Relaxed structures: HfCrAl4

Films of HfCrAl4 with (001) faces were cut to different thicknesses. Each has the bulk's composition, and bare surfaces. Indices refer to the conventional cell of the ordered crystal (Pmma). The in-plane lattice was held at the bulk's, and all atoms relaxed.

The (001) surface of HfCrAl4 (Pmma), 6.6 Å film, spin-polarized, relaxed in r2SCAN:
12
Lattice="7.6036 0 0 0 3.966 0 0 0 17.9531" pbc="T T F"
Al 3.957 1.983 6.803
Al 7.449 1.983 6.803
Hf 1.901 0 6.892
Cr 5.703 0 7.229
Al 1.901 1.983 8.912
Al 0 0 8.977
Al 3.802 0 8.977
Al 5.703 1.983 9.041
Cr 1.901 0 10.724
Hf 5.703 0 11.061
Al 0.155 1.983 11.15
Al 3.647 1.983 11.15

The (001) surface of HfCrAl4 (Pmma), 6.6 Å film, spin-polarized, relaxed in PBEsol:
12
Lattice="7.5986 0 0 0 3.916 0 0 0 17.9531" pbc="T T F"
Al 4.008 1.958 6.788
Al 7.39 1.958 6.788
Hf 1.9 0 6.919
Cr 5.699 0 7.332
Al 1.9 1.958 8.915
Al 0 0 8.977
Al 3.799 0 8.977
Al 5.699 1.958 9.038
Cr 1.9 0 10.621
Hf 5.699 0 11.034
Al 0.208 1.958 11.165
Al 3.591 1.958 11.165

The (001) surface of HfCrAl4 (Pmma), 13.1 Å film, spin-polarized, relaxed in r2SCAN:
24
Lattice="7.6036 0 0 0 3.966 0 0 0 24.5082" pbc="T T F"
Al 3.991 1.983 6.81
Al 7.415 1.983 6.81
Hf 1.901 0 6.873
Cr 5.703 0 7.097
Al 1.901 1.983 8.768
Al 3.89 0 8.928
Al 7.516 0 8.928
Al 5.703 1.983 9.131
Cr 1.901 0 10.369
Al 0.414 1.983 11.04
Al 3.387 1.983 11.04
Hf 5.703 0 11.419
Hf 1.901 0 13.09
Al 4.216 1.983 13.469
Al 7.189 1.983 13.469
Cr 5.703 0 14.14
Al 1.901 1.983 15.378
Al 0.088 0 15.58
Al 3.714 0 15.58
Al 5.703 1.983 15.741
Cr 1.901 0 17.411
Hf 5.703 0 17.635
Al 0.189 1.983 17.698
Al 3.613 1.983 17.698

The (001) surface of HfCrAl4 (Pmma), 13.1 Å film, spin-polarized, relaxed in PBEsol:
24
Lattice="7.5986 0 0 0 3.916 0 0 0 24.5082" pbc="T T F"
Al 4.056 1.958 6.797
Al 7.342 1.958 6.797
Hf 1.9 0 6.9
Cr 5.699 0 7.343
Al 1.9 1.958 8.785
Al 3.868 0 8.978
Al 7.53 0 8.978
Al 5.699 1.958 9.141
Cr 1.9 0 10.382
Al 0.443 1.958 11.055
Al 3.357 1.958 11.055
Hf 5.699 0 11.468
Hf 1.9 0 13.04
Al 4.242 1.958 13.453
Al 7.156 1.958 13.453
Cr 5.699 0 14.126
Al 1.9 1.958 15.367
Al 0.069 0 15.53
Al 3.731 0 15.53
Al 5.699 1.958 15.723
Cr 1.9 0 17.165
Hf 5.699 0 17.608
Al 0.257 1.958 17.711
Al 3.542 1.958 17.711

The (001) surface of HfCrAl4 (Pmma), 19.7 Å film, spin-polarized, relaxed in r2SCAN:
36
Lattice="7.6036 0 0 0 3.966 0 0 0 31.0633" pbc="T T F"
Al 3.99 1.983 6.789
Al 7.415 1.983 6.789
Hf 1.901 0 6.871
Cr 5.703 0 7.112
Al 1.901 1.983 8.767
Al 3.887 0 8.928
Al 7.519 0 8.928
Al 5.703 1.983 9.115
Cr 1.901 0 10.377
Al 0.405 1.983 11.025
Al 3.397 1.983 11.025
Hf 5.703 0 11.446
Hf 1.901 0 13.091
Al 4.274 1.983 13.448
Al 7.131 1.983 13.448
Cr 5.703 0 14.145
Al 1.901 1.983 15.236
Al 0 0 15.532
Al 3.802 0 15.532
Al 5.703 1.983 15.827
Cr 1.901 0 16.918
Al 0.472 1.983 17.615
Al 3.329 1.983 17.615
Hf 5.703 0 17.972
Hf 1.901 0 19.617
Al 4.207 1.983 20.038
Al 7.198 1.983 20.038
Cr 5.703 0 20.686
Al 1.901 1.983 21.948
Al 0.085 0 22.135
Al 3.717 0 22.135
Al 5.703 1.983 22.296
Cr 1.901 0 23.951
Hf 5.703 0 24.192
Al 0.189 1.983 24.274
Al 3.613 1.983 24.274

The (001) surface of HfCrAl4 (Pmma), 19.7 Å film, spin-polarized, relaxed in PBEsol:
36
Lattice="7.5986 0 0 0 3.916 0 0 0 31.0633" pbc="T T F"
Al 4.049 1.958 6.796
Al 7.349 1.958 6.796
Hf 1.9 0 6.908
Cr 5.699 0 7.305
Al 1.9 1.958 8.793
Al 3.876 0 8.976
Al 7.522 0 8.976
Al 5.699 1.958 9.134
Cr 1.9 0 10.388
Al 0.43 1.958 11.054
Al 3.369 1.958 11.054
Hf 5.699 0 11.479
Hf 1.9 0 13.06
Al 4.276 1.958 13.454
Al 7.122 1.958 13.454
Cr 5.699 0 14.148
Al 1.9 1.958 15.224
Al 0 0 15.532
Al 3.799 0 15.532
Al 5.699 1.958 15.839
Cr 1.9 0 16.915
Al 0.477 1.958 17.609
Al 3.323 1.958 17.609
Hf 5.699 0 18.004
Hf 1.9 0 19.584
Al 4.23 1.958 20.01
Al 7.168 1.958 20.01
Cr 5.699 0 20.676
Al 1.9 1.958 21.929
Al 0.077 0 22.087
Al 3.722 0 22.087
Al 5.699 1.958 22.27
Cr 1.9 0 23.758
Hf 5.699 0 24.156
Al 0.25 1.958 24.268
Al 3.549 1.958 24.268
